Relaxed structures: P-3m1 CaMg2Sb2(0001) on F-43m GaAs(100)

5 cells of CaMg2Sb2(0001) on 6 of GaAs(100), with [1-100] along [01-1]; the film is strained by +3.1% and −0.8% in the plane and −0.6% along its normal. The learned potential PET-MAD placed the film on the substrate, for up to three pairs of terminations. DFT then relaxed up to 6 Å on each side of the interface, with the rest of the substrate held and the rest of the film rigid, and the same atoms of each slab alone.

The interface (48 As, 15 Ca, 48 Ga, 30 Mg and 30 Sb atoms), relaxed in r2SCAN+rVV10:
171
Lattice="0 7.9899 0 -11.9848 -3.9949 0 0 0 56" pbc="T T F"
Ga -7.989 -0.001 6.736
Ga -3.994 3.994 6.736
Ga 0.001 7.989 6.736
As -7.993 -2.287 6.83
As -3.998 1.708 6.83
As -7.996 2.286 6.831
As -0.006 2.286 6.831
As -0.003 5.703 6.83
As -4.001 6.281 6.831
Ga -9.991 -2 8.338
Ga -5.997 -1.999 8.337
Ga -9.992 1.996 8.337
Ga -5.996 1.995 8.338
Ga -2.002 1.996 8.337
Ga -2.001 5.99 8.338
As -9.986 -0.004 9.785
As -5.995 -0.003 9.786
As -1.996 -0.004 9.785
As -9.99 3.992 9.786
As -5.991 3.991 9.785
As -2 3.992 9.786
Ga -7.99 0 11.193
Ga -3.995 0 11.193
Ga 0 0 11.193
Ga -7.99 3.995 11.193
Ga -3.995 3.995 11.193
Ga 0 3.995 11.193
As -7.99 -1.998 12.606
As -7.99 1.998 12.606
As -3.995 1.998 12.606
As 0 1.998 12.606
As -3.995 5.992 12.606
As 0 5.992 12.606
Ga -9.987 -1.998 14.018
Ga -5.992 -1.997 14.018
Ga -9.987 1.997 14.018
Ga -5.992 1.998 14.018
Ga -1.997 1.998 14.018
Ga -1.997 5.992 14.018
As -9.987 0 15.431
As -5.992 0 15.431
As -1.997 0 15.431
As -9.987 3.995 15.431
As -5.992 3.995 15.431
As -1.997 3.995 15.431
Ga -7.99 0 16.843
Ga -3.995 0 16.843
Ga 0 0 16.843
Ga -7.99 3.995 16.843
Ga -3.995 3.995 16.843
Ga 0 3.995 16.843
As -7.99 -1.998 18.255
As -7.99 1.998 18.255
As -3.995 1.998 18.255
As 0 1.998 18.255
As -3.995 5.992 18.255
As 0 5.992 18.255
Ga -9.987 -1.998 19.668
Ga -5.992 -1.997 19.668
Ga -9.987 1.997 19.668
Ga -5.992 1.998 19.668
Ga -1.997 1.998 19.668
Ga -1.997 5.992 19.668
As -9.987 0 21.08
As -5.992 0 21.08
As -1.997 0 21.08
As -9.987 3.995 21.08
As -5.992 3.995 21.08
As -1.997 3.995 21.08
Ga -7.995 0.017 22.483
Ga -4 -0.031 22.499
Ga -0.004 0.005 22.494
Ga -7.979 3.964 22.491
Ga -3.995 4.021 22.493
Ga 0 4.053 22.491
As -0.017 2.038 23.841
As -8.02 -2.001 23.851
As -7.95 1.98 23.935
As -3.968 1.998 23.852
As -11.981 2.033 23.96
As -4.027 5.982 23.971
Ga -10.02 -2.006 25.233
Ga -5.894 1.852 25.307
Ga -1.992 2.004 25.264
Ga -6.103 5.923 25.329
Ga -9.944 2.099 25.364
Ga -2.011 6.081 25.395
As -9.791 -0.008 26.652
As -6.078 3.882 26.748
As -2.192 3.989 26.739
As -5.972 -0.103 26.845
As -1.841 0.116 26.777
As -10.132 4.111 26.776
Ga -11.946 -0.43 27.561
Ga -3.823 0.162 28.158
Ga -8.159 4.278 28.172
Mg -6.888 1.692 28.439
Mg -4.695 5.08 28.514
Mg -11.974 3.643 28.615
Mg -9.272 -0.476 29.155
Mg -2.268 3.494 29.351
Sb -7.079 -2.018 29.992
Sb -11.797 -1.742 29.967
Sb -4.564 2.039 30.024
Sb -9.289 2.255 29.964
Sb -2.46 6.27 29.988
Ca -11.804 0.949 31.756
Ca -7.031 0.824 31.877
Ca -2.296 0.802 31.877
Ca -9.358 4.793 31.851
Ca -4.686 4.828 31.937
Sb -9.452 -0.484 33.66
Sb -4.662 -0.496 33.707
Sb -11.835 3.518 33.651
Sb -7.035 3.489 33.715
Sb -2.236 3.514 33.66
Mg -11.839 -1.788 34.593
Mg -7.045 -1.788 34.593
Mg -9.442 2.207 34.593
Mg -4.648 2.207 34.593
Mg -2.251 6.202 34.593
Mg -9.442 -0.499 36.58
Mg -4.648 -0.499 36.58
Mg -11.839 3.496 36.58
Mg -7.045 3.496 36.58
Mg -2.251 3.495 36.58
Sb -11.839 -1.801 37.493
Sb -7.045 -1.801 37.493
Sb -9.442 2.194 37.493
Sb -4.648 2.194 37.493
Sb -2.251 6.189 37.493
Ca -9.442 -3.141 39.334
Ca -11.839 0.854 39.334
Ca -7.045 0.854 39.334
Ca -2.251 0.854 39.334
Ca -4.648 4.849 39.334
Sb -9.442 -0.487 41.175
Sb -4.648 -0.487 41.175
Sb -11.839 3.508 41.175
Sb -7.045 3.508 41.175
Sb -2.251 3.508 41.175
Mg -11.839 -1.788 42.089
Mg -7.045 -1.788 42.089
Mg -9.442 2.207 42.089
Mg -4.648 2.207 42.089
Mg -2.251 6.202 42.089
Mg -9.442 -0.499 44.075
Mg -4.648 -0.499 44.075
Mg -11.839 3.496 44.075
Mg -7.045 3.496 44.075
Mg -2.251 3.495 44.075
Sb -11.839 -1.801 44.989
Sb -7.045 -1.801 44.989
Sb -9.442 2.194 44.989
Sb -4.648 2.194 44.989
Sb -2.251 6.189 44.989
Ca -9.437 -3.129 46.796
Ca -11.834 0.866 46.796
Ca -7.04 0.866 46.796
Ca -2.246 0.866 46.796
Ca -4.643 4.861 46.796
Sb -9.444 -0.487 48.743
Sb -4.65 -0.487 48.743
Sb -11.841 3.508 48.743
Sb -7.047 3.508 48.743
Sb -2.253 3.508 48.743
Mg -11.842 -1.784 49.304
Mg -7.048 -1.784 49.304
Mg -9.445 2.211 49.304
Mg -4.651 2.211 49.304
Mg -2.254 6.206 49.304

The strained slab of P-3m1 CaMg2Sb2(0001) alone (15 Ca, 30 Mg and 30 Sb atoms), relaxed in r2SCAN+rVV10:
75
Lattice="0 7.9899 0 -11.9848 -3.9949 0 0 0 33.6" pbc="T T F"
Mg -9.446 -0.487 6.833
Mg -4.654 -0.486 6.834
Mg -11.843 3.507 6.833
Mg -7.049 3.508 6.834
Mg -2.255 3.507 6.833
Sb -11.841 -1.787 7.383
Sb -7.048 -1.787 7.385
Sb -9.445 2.208 7.385
Sb -4.651 2.208 7.386
Sb -2.254 6.204 7.384
Ca -11.839 0.843 9.335
Ca -7.044 0.843 9.337
Ca -2.251 0.844 9.335
Ca -9.441 4.838 9.336
Ca -4.648 4.839 9.336
Sb -9.442 -0.483 11.148
Sb -4.648 -0.483 11.149
Sb -11.839 3.512 11.149
Sb -7.045 3.512 11.148
Sb -2.251 3.512 11.148
Mg -11.837 -1.783 12.056
Mg -7.043 -1.783 12.056
Mg -9.44 2.212 12.056
Mg -4.646 2.212 12.056
Mg -2.249 6.207 12.056
Mg -9.44 -0.494 14.043
Mg -4.646 -0.494 14.043
Mg -11.837 3.501 14.043
Mg -7.043 3.501 14.043
Mg -2.249 3.501 14.043
Sb -11.837 -1.796 14.957
Sb -7.043 -1.796 14.957
Sb -9.44 2.199 14.957
Sb -4.646 2.199 14.957
Sb -2.249 6.194 14.957
Ca -9.44 -3.136 16.798
Ca -11.837 0.859 16.798
Ca -7.043 0.859 16.798
Ca -2.249 0.859 16.798
Ca -4.646 4.854 16.798
Sb -9.44 -0.481 18.638
Sb -4.646 -0.481 18.638
Sb -11.837 3.514 18.638
Sb -7.043 3.514 18.638
Sb -2.249 3.514 18.638
Mg -11.837 -1.783 19.552
Mg -7.043 -1.783 19.552
Mg -9.44 2.212 19.552
Mg -4.646 2.212 19.552
Mg -2.249 6.207 19.552
Mg -9.44 -0.494 21.538
Mg -4.646 -0.494 21.538
Mg -11.837 3.501 21.538
Mg -7.043 3.501 21.538
Mg -2.249 3.501 21.538
Sb -11.837 -1.796 22.452
Sb -7.043 -1.796 22.452
Sb -9.44 2.199 22.452
Sb -4.646 2.199 22.452
Sb -2.249 6.194 22.452
Ca -9.435 -3.124 24.259
Ca -11.832 0.871 24.259
Ca -7.038 0.871 24.259
Ca -2.244 0.871 24.259
Ca -4.641 4.866 24.259
Sb -9.442 -0.482 26.206
Sb -4.648 -0.482 26.206
Sb -11.839 3.513 26.206
Sb -7.045 3.513 26.206
Sb -2.251 3.513 26.206
Mg -11.84 -1.779 26.767
Mg -7.046 -1.779 26.767
Mg -9.443 2.216 26.767
Mg -4.649 2.216 26.767
Mg -2.252 6.211 26.767

The interface (48 As, 15 Ca, 48 Ga, 30 Mg and 30 Sb atoms), relaxed in r2SCAN+rVV10:
171
Lattice="0 7.9899 0 -11.9848 -3.9949 0 0 0 60.48" pbc="T T F"
As -7.987 -2.018 7.839
As -11.982 1.977 7.839
As -3.993 1.977 7.839
Ga -9.488 -2.001 9.624
Ga -6.496 -2.001 9.63
Ga -10.491 1.994 9.63
Ga -5.493 1.994 9.624
Ga -2.501 1.994 9.63
Ga -1.498 5.989 9.624
As -9.986 -0.004 10.952
As -5.993 -0.001 10.95
As -1.997 -0.004 10.952
As -9.988 3.994 10.95
As -5.992 3.991 10.952
As -1.998 3.994 10.95
Ga -7.99 0.022 12.383
Ga -3.996 -0.021 12.382
Ga 0 0.022 12.383
Ga -7.991 3.974 12.382
Ga -3.995 4.017 12.383
Ga -0.001 3.974 12.382
As -7.99 -1.998 13.798
As -7.99 1.998 13.798
As -3.995 1.998 13.798
As 0 1.998 13.798
As -3.995 5.992 13.798
As 0 5.992 13.798
Ga -9.987 -1.998 15.211
Ga -5.992 -1.997 15.211
Ga -9.987 1.997 15.211
Ga -5.992 1.998 15.211
Ga -1.997 1.998 15.211
Ga -1.997 5.992 15.211
As -9.987 0 16.623
As -5.992 0 16.623
As -1.997 0 16.623
As -9.987 3.995 16.623
As -5.992 3.995 16.623
As -1.997 3.995 16.623
Ga -7.99 0 18.035
Ga -3.995 0 18.035
Ga 0 0 18.035
Ga -7.99 3.995 18.035
Ga -3.995 3.995 18.035
Ga 0 3.995 18.035
As -7.99 -1.998 19.448
As -7.99 1.998 19.448
As -3.995 1.998 19.448
As 0 1.998 19.448
As -3.995 5.992 19.448
As 0 5.992 19.448
Ga -9.987 -1.998 20.86
Ga -5.992 -1.997 20.86
Ga -9.987 1.997 20.86
Ga -5.992 1.998 20.86
Ga -1.997 1.998 20.86
Ga -1.997 5.992 20.86
As -9.987 0 22.273
As -5.992 0 22.273
As -1.997 0 22.273
As -9.987 3.995 22.273
As -5.992 3.995 22.273
As -1.997 3.995 22.273
Ga -7.99 0 23.685
Ga -3.995 0 23.685
Ga 0 0 23.685
Ga -7.99 3.995 23.685
Ga -3.995 3.995 23.685
Ga 0 3.995 23.685
As -7.971 -1.986 25.093
As -7.946 1.997 25.101
As -4.018 2.011 25.093
As -0.003 2.003 25.122
As -4.036 5.991 25.103
As -0.002 5.97 25.081
Ga -9.954 -1.974 26.508
Ga -9.972 1.883 26.453
Ga -2.036 2.025 26.508
Ga -2.011 5.873 26.463
Ga -6.018 -1.88 26.576
Ga -5.969 2.118 26.581
As -2.124 -0.088 27.802
As -9.883 3.903 27.802
As -9.87 -0.014 28.015
As -6.174 0.15 28.022
As -2.111 3.974 28.033
As -5.822 4.15 28.027
Ga -0.015 0.233 28.882
Ga -11.975 -0.572 29.037
Ga -4.144 -0.245 29.224
Ga -7.859 3.755 29.22
Ga -8.035 -0.117 29.821
Ga -3.956 3.911 29.838
As -11.874 -2.307 30.697
As -8.535 2.301 30.94
As -3.437 6.336 30.964
Mg -1.755 0.103 32.075
Mg -10.143 4.03 32.145
Mg -7.378 -0.653 32.471
Mg -4.636 3.349 32.474
Mg -0.025 3.508 32.805
Sb -7.146 2.159 33.201
Sb -4.862 6.157 33.197
Sb -0.009 6.257 33.341
Sb -9.617 -1.742 33.711
Sb -2.4 2.244 33.697
Ca -4.698 0.814 35.229
Ca -9.615 0.991 35.208
Ca -7.311 4.814 35.233
Ca -2.396 4.984 35.202
Ca -0.016 0.852 35.339
Sb -7.175 -0.427 37.02
Sb -4.835 3.567 37.018
Sb -2.413 -0.442 37.111
Sb -9.597 3.554 37.111
Sb -0.013 3.579 37.088
Mg -9.6 -1.729 37.982
Mg -7.204 2.266 37.982
Mg -2.41 2.266 37.982
Mg -4.807 6.261 37.982
Mg -0.013 6.261 37.982
Mg -7.204 -0.44 39.968
Mg -2.409 -0.44 39.968
Mg -9.6 3.555 39.968
Mg -4.806 3.555 39.968
Mg -0.013 3.555 39.968
Sb -9.601 -1.742 40.882
Sb -7.204 2.253 40.882
Sb -2.41 2.253 40.882
Sb -4.807 6.248 40.882
Sb -0.013 6.248 40.882
Ca -9.601 0.913 42.723
Ca -4.807 0.913 42.723
Ca -0.013 0.913 42.723
Ca -7.204 4.908 42.723
Ca -2.41 4.908 42.723
Sb -7.204 -0.427 44.564
Sb -2.41 -0.427 44.564
Sb -9.601 3.568 44.564
Sb -4.807 3.568 44.564
Sb -0.013 3.567 44.564
Mg -9.6 -1.729 45.478
Mg -7.204 2.266 45.478
Mg -2.41 2.266 45.478
Mg -4.807 6.261 45.478
Mg -0.013 6.261 45.478
Mg -7.204 -0.44 47.464
Mg -2.409 -0.44 47.464
Mg -9.6 3.555 47.464
Mg -4.806 3.555 47.464
Mg -0.013 3.555 47.464
Sb -9.601 -1.742 48.378
Sb -7.204 2.253 48.378
Sb -2.41 2.253 48.378
Sb -4.807 6.248 48.378
Sb -0.013 6.248 48.378
Ca -9.596 0.925 50.185
Ca -4.802 0.925 50.185
Ca -0.008 0.925 50.185
Ca -7.199 4.92 50.185
Ca -2.405 4.92 50.185
Sb -7.205 -0.428 52.132
Sb -2.412 -0.428 52.132
Sb -9.602 3.567 52.132
Sb -4.809 3.567 52.132
Sb -0.015 3.567 52.132
Mg -9.604 -1.725 52.693
Mg -7.207 2.27 52.693
Mg -2.413 2.27 52.693
Mg -4.81 6.265 52.693
Mg -0.016 6.265 52.693
